Relaxed crystal structures

BaAuI (Pnma), relaxed in r2SCAN+rVV10:
{"group": "Pnma", "cell": {"a": 8.871, "b": 4.845, "c": 9.772}, "sites": [["Ba", "4c", 0.2432, 0.25, 0.1532], ["I", "4c", 0.0502, 0.25, 0.8381], ["Au", "4c", 0.0879, 0.25, 0.4728]]}
